Relaxed structures from a DFT study of Mo substituting for Sc at the Σ5 (210)[001] symmetric tilt grain boundary in L12 Al3Sc

They can include metastable forms and reference structures, such as a clean host or a free molecule. Learned potentials proposed many of the starting structures, and made any amorphous part.

A bicrystal and its third vector (Al126MoSc41), relaxed in r2SCAN:
168
Lattice="12.2598 0 0 0 9.1379 -0.0125 0 -0.036 26.3887" pbc="T T T"
Al 2.043 1.536 0.21
Al 6.129 1.538 0.213
Al 10.216 1.536 0.21
Sc 0 8.482 0.867
Sc 4.09 8.476 0.865
Sc 8.169 8.476 0.865
Al 2.047 4.01 1.26
Al 6.129 4.01 1.265
Al 10.212 4.01 1.26
Al 0 2.275 1.918
Al 4.087 2.27 1.924
Al 8.171 2.27 1.924
Al 2.046 6.926 2.246
Al 10.213 6.926 2.246
Al 6.129 6.922 2.255
Al 2.043 0.465 2.854
Al 6.129 0.46 2.859
Al 10.215 0.465 2.854
Sc 0 5.03 2.959
Sc 4.089 5.025 2.971
Sc 8.17 5.025 2.971
Al 0 7.8 3.813
Al 4.088 7.794 3.828
Al 8.171 7.794 3.828
Al 2.042 3.205 3.875
Al 6.129 3.205 3.884
Al 10.217 3.205 3.875
Sc 0 1.394 4.734
Sc 4.085 1.391 4.739
Sc 8.174 1.391 4.739
Al 2.045 5.933 4.8
Al 6.129 5.925 4.816
Al 10.214 5.933 4.8
Al 2.046 8.698 5.635
Al 6.129 8.687 5.642
Al 10.213 8.698 5.635
Al 0 4.127 5.685
Al 4.092 4.12 5.707
Al 8.167 4.12 5.707
Al 2.044 2.29 6.589
Al 6.129 2.299 6.604
Al 10.215 2.29 6.589
Sc 0 6.874 6.566
Sc 4.082 6.862 6.604
Sc 8.177 6.862 6.604
Al 0 0.473 7.457
Al 4.079 0.467 7.481
Al 8.18 0.467 7.481
Al 2.037 5.045 7.551
Al 6.129 5.031 7.568
Al 10.222 5.045 7.551
Sc 0 3.214 8.419
Al 2.023 7.798 8.364
Al 6.129 7.785 8.385
Al 10.236 7.798 8.364
Sc 4.066 3.193 8.469
Sc 8.193 3.193 8.469
Al 2.016 1.37 9.301
Al 6.129 1.371 9.315
Al 10.243 1.37 9.301
Al 0 5.972 9.336
Al 4.043 5.925 9.382
Al 8.216 5.925 9.382
Mo 0 8.739 9.959
Sc 4.079 8.678 10.202
Sc 8.18 8.678 10.202
Al 2.009 4.136 10.33
Al 6.129 4.088 10.348
Al 10.25 4.136 10.33
Al 6.13 6.765 10.934
Al 1.942 6.89 10.947
Al 10.317 6.89 10.947
Al 0 2.222 11.188
Al 4.038 2.25 11.27
Al 8.221 2.25 11.27
Al 1.898 0.401 11.852
Al 10.361 0.401 11.852
Al 6.129 0.534 11.916
Sc 4.031 5.188 12.299
Sc 8.228 5.188 12.299
Sc 0 5.23 12.355
Al 1.989 2.92 12.947
Al 10.27 2.92 12.947
Al 6.13 2.999 12.972
Al 6.129 7.573 13.403
Al 2.062 7.525 13.474
Al 10.197 7.525 13.474
Sc 4.037 0.619 14.024
Sc 8.221 0.619 14.024
Sc -0.001 0.572 14.107
Al 6.129 5.102 14.427
Al 2.042 5.029 14.468
Al 10.217 5.029 14.468
Al -0.001 6.79 15.136
Al 4.084 6.811 15.12
Al 8.175 6.811 15.12
Al 6.129 2.139 15.422
Al 2.038 2.169 15.44
Al 10.22 2.169 15.44
Al 6.129 8.622 16.038
Al 2.049 8.622 16.071
Al 10.21 8.622 16.071
Sc -0.001 4.051 16.176
Sc 4.102 4.054 16.161
Sc 8.157 4.054 16.161
Al -0.001 1.288 17.037
Al 4.084 1.281 17.01
Al 8.175 1.281 17.01
Al 2.048 5.878 17.077
Al 6.129 5.879 17.073
Al 10.211 5.878 17.077
Sc -0.001 7.692 17.938
Sc 4.09 7.69 17.94
Sc 8.168 7.69 17.939
Al 2.046 3.149 18.008
Al 6.129 3.145 17.995
Al 10.212 3.149 18.008
Al 2.044 0.391 18.842
Al 6.129 0.391 18.832
Al 10.215 0.391 18.842
Al -0.001 4.962 18.902
Al 4.088 4.961 18.894
Al 8.171 4.961 18.894
Sc -0.001 2.221 19.798
Sc 4.089 2.216 19.791
Sc 8.17 2.216 19.791
Al 2.044 6.785 19.793
Al 6.129 6.787 19.793
Al 10.215 6.785 19.793
Al 2.044 4.047 20.747
Al 6.129 4.047 20.744
Al 10.215 4.047 20.747
Al -0.001 8.614 20.692
Al 4.087 8.613 20.689
Al 8.172 8.613 20.689
Al 2.043 1.285 21.58
Al 6.129 1.284 21.578
Al 10.215 1.285 21.58
Sc -0.001 5.885 21.651
Sc 4.086 5.883 21.65
Sc 8.173 5.883 21.65
Al 2.043 7.698 22.51
Al 6.129 7.697 22.507
Al 10.216 7.698 22.51
Al -0.001 3.153 22.564
Al 4.087 3.152 22.561
Al 8.172 3.152 22.561
Sc 0 0.384 23.424
Sc 4.085 0.383 23.419
Sc 8.174 0.383 23.419
Al 2.045 4.957 23.53
Al 6.129 4.957 23.528
Al 10.214 4.957 23.53
Al 2.045 2.281 24.136
Al 6.129 2.279 24.136
Al 10.214 2.281 24.136
Al -0.001 6.768 24.467
Al 4.086 6.767 24.463
Al 8.172 6.767 24.463
Al 2.044 8.506 25.127
Al 6.129 8.509 25.125
Al 10.215 8.506 25.127
Sc -0.001 3.833 25.519
Sc 4.089 3.835 25.52
Sc 8.17 3.834 25.52
Al 2.042 6.032 26.174
Al 6.129 6.034 26.177
Al 10.217 6.032 26.174
